Relaxed structures from a DFT study of interstitial F at the 1/2⟨111⟩ edge dislocation in Nb (Im-3m)

They can include metastable forms and reference structures, such as a clean host or a free molecule. Learned potentials proposed many of the starting structures, and made any amorphous part.

The defect in the perfect supercell (FNb216), relaxed in PBEsol with the first 40 atoms held:
217
Lattice="22.6749 0 0 11.3375 20.8283 4.0084 0 0 8.0168" pbc="T T T"
Nb 17.006 0 0
Nb 16.061 2.314 1.336
Nb 15.117 0 2.672
Nb 17.951 0 2.672
Nb 15.117 13.886 2.672
Nb 17.951 13.886 2.672
Nb 17.006 2.314 4.008
Nb 17.006 11.571 4.008
Nb 14.172 16.2 4.008
Nb 17.006 16.2 4.008
Nb 19.841 16.2 4.008
Nb 16.061 0 5.345
Nb 18.896 0 5.345
Nb 16.061 13.886 5.345
Nb 18.896 13.886 5.345
Nb 10.393 18.514 5.345
Nb 24.565 18.514 5.345
Nb 27.399 18.514 5.345
Nb 30.233 18.514 5.345
Nb 17.951 2.314 6.681
Nb 17.951 11.571 6.681
Nb 12.282 16.2 6.681
Nb 15.117 16.2 6.681
Nb 17.951 16.2 6.681
Nb 20.785 16.2 6.681
Nb 17.006 4.629 8.017
Nb 17.006 9.257 8.017
Nb 17.006 13.886 8.017
Nb 25.509 18.514 8.017
Nb 28.344 18.514 8.017
Nb 31.178 18.514 8.017
Nb 16.061 11.571 9.353
Nb 13.227 16.2 9.353
Nb 16.061 16.2 9.353
Nb 18.896 16.2 9.353
Nb 21.73 16.2 9.353
Nb 23.62 18.514 10.689
Nb 26.454 18.514 10.689
Nb 29.288 18.514 10.689
Nb 32.123 18.514 10.689
Nb 4.715 2.286 1.344
Nb 7.54 2.308 1.31
Nb 10.393 2.307 1.319
Nb 13.234 2.304 1.32
Nb 18.891 2.308 1.342
Nb 1.88 2.303 1.354
Nb 21.722 2.301 1.354
Nb 18.886 6.944 1.352
Nb 21.707 6.944 1.386
Nb 24.465 6.945 1.419
Nb 4.469 6.939 1.687
Nb 6.617 4.615 2.643
Nb 9.476 4.621 2.6
Nb 12.311 4.61 2.632
Nb 6.62 9.264 2.637
Nb 9.481 9.257 2.594
Nb 12.312 9.27 2.63
Nb 15.127 4.624 2.654
Nb 17.948 4.625 2.679
Nb 20.769 4.615 2.699
Nb 23.575 4.612 2.731
Nb 15.126 9.261 2.653
Nb 17.947 9.261 2.68
Nb 20.771 9.274 2.697
Nb 23.581 9.277 2.726
Nb 26.406 9.307 2.749
Nb 20.786 13.891 2.674
Nb 23.625 13.892 2.674
Nb 3.727 4.579 2.755
Nb 8.601 6.94 3.889
Nb 11.406 6.939 3.941
Nb 2.822 2.312 4.037
Nb 5.665 2.302 4.008
Nb 8.508 2.308 3.978
Nb 11.347 2.303 3.99
Nb 14.178 2.305 3.997
Nb 19.835 2.306 4.019
Nb 22.664 2.307 4.029
Nb 5.669 6.941 4.004
Nb 14.188 6.941 3.978
Nb 17.007 6.943 4.008
Nb 19.825 6.945 4.035
Nb 8.515 11.573 3.975
Nb 11.348 11.578 3.984
Nb 14.177 11.579 3.996
Nb 19.835 11.581 4.019
Nb 22.666 11.582 4.023
Nb 25.505 11.576 4.035
Nb 28.348 11.582 4.004
Nb 11.337 16.201 4.006
Nb 22.675 16.202 4.009
Nb 25.509 16.203 4.009
Nb 28.344 16.207 4.006
Nb 31.179 16.202 4.005
Nb 11.338 20.826 4.012
Nb 14.17 20.818 4.012
Nb 17.003 20.806 4.008
Nb 19.837 20.818 4.008
Nb 31.176 20.824 4.01
Nb 22.608 6.946 4.07
Nb 25.412 6.944 4.12
Nb 7.608 4.577 5.261
Nb 10.433 4.608 5.285
Nb 13.243 4.612 5.316
Nb 16.067 4.625 5.336
Nb 7.611 9.305 5.255
Nb 10.438 9.272 5.281
Nb 13.244 9.271 5.314
Nb 16.065 9.261 5.336
Nb 10.389 13.891 5.337
Nb 13.227 13.891 5.341
Nb 21.733 13.891 5.348
Nb 24.569 13.891 5.346
Nb 27.399 13.898 5.342
Nb 30.231 13.894 5.338
Nb 13.225 18.509 5.347
Nb 16.058 18.506 5.347
Nb 18.893 18.508 5.344
Nb 21.729 18.514 5.345
Nb 4.719 4.619 5.373
Nb 18.887 4.625 5.362
Nb 21.701 4.616 5.383
Nb 24.532 4.628 5.416
Nb 18.886 9.262 5.361
Nb 21.703 9.275 5.38
Nb 24.538 9.263 5.411
Nb 27.397 9.268 5.368
Nb 6.869 6.944 6.322
Nb 9.549 6.939 6.591
Nb 12.306 6.942 6.626
Nb 3.791 2.312 6.708
Nb 6.613 2.285 6.673
Nb 9.452 2.302 6.662
Nb 12.289 2.3 6.665
Nb 15.12 2.308 6.673
Nb 20.778 2.306 6.697
Nb 23.617 2.313 6.703
Nb 15.127 6.942 6.663
Nb 17.945 6.944 6.689
Nb 20.765 6.945 6.719
Nb 23.578 6.947 6.73
Nb 26.391 6.947 6.72
Nb 6.622 11.598 6.668
Nb 9.457 11.582 6.658
Nb 12.29 11.585 6.659
Nb 15.121 11.577 6.674
Nb 20.779 11.581 6.695
Nb 23.621 11.577 6.693
Nb 26.473 11.575 6.702
Nb 9.449 16.204 6.678
Nb 23.621 16.2 6.68
Nb 26.456 16.205 6.681
Nb 29.291 16.207 6.677
Nb 12.285 20.822 6.686
Nb 15.118 20.819 6.685
Nb 17.951 20.815 6.68
Nb 20.781 20.822 6.676
Nb 23.618 20.823 6.676
Nb 32.122 20.823 6.684
Nb 5.667 4.572 8.016
Nb 8.527 4.615 7.959
Nb 11.36 4.612 7.975
Nb 14.185 4.62 7.992
Nb 19.828 4.621 8.04
F 5.674 6.941 8.017
Nb 5.672 9.313 8.01
Nb 8.53 9.264 7.953
Nb 11.363 9.268 7.97
Nb 14.185 9.264 7.991
Nb 19.828 9.266 8.039
Nb 8.504 13.895 8.011
Nb 11.336 13.888 8.012
Nb 14.174 13.89 8.014
Nb 19.84 13.89 8.018
Nb 22.679 13.887 8.019
Nb 25.513 13.894 8.015
Nb 28.346 13.906 8.014
Nb 11.338 18.513 8.019
Nb 14.17 18.512 8.02
Nb 17.005 18.506 8.018
Nb 19.841 18.511 8.016
Nb 22.675 18.512 8.016
Nb 2.809 4.62 8.074
Nb 22.649 4.617 8.058
Nb 22.654 9.273 8.053
Nb 25.488 9.267 8.067
Nb 7.627 6.936 9.307
Nb 10.437 6.938 9.297
Nb 13.248 6.941 9.31
Nb 16.068 6.942 9.342
Nb 7.546 11.572 9.321
Nb 10.395 11.572 9.326
Nb 13.234 11.579 9.334
Nb 21.725 20.822 9.35
Nb 18.892 11.577 9.36
Nb 21.725 11.586 9.365
Nb 24.562 11.582 9.367
Nb 27.4 11.598 9.355
Nb 10.392 16.2 9.352
Nb 24.564 16.202 9.355
Nb 27.398 16.209 9.353
Nb 30.234 16.205 9.352
Nb 13.228 20.824 9.361
Nb 16.056 20.816 9.357
Nb 18.889 20.821 9.351
Nb 24.564 20.823 9.351
Nb 33.068 20.825 9.358
Nb 9.446 13.89 10.679
Nb 12.282 13.889 10.683
Nb 26.461 13.892 10.687
Nb 29.293 13.897 10.683
Nb 12.282 18.514 10.69
Nb 15.115 18.508 10.689
Nb 17.952 18.505 10.688
Nb 20.786 18.511 10.687
Nb 22.671 20.826 12.022
Nb 25.511 20.824 12.023
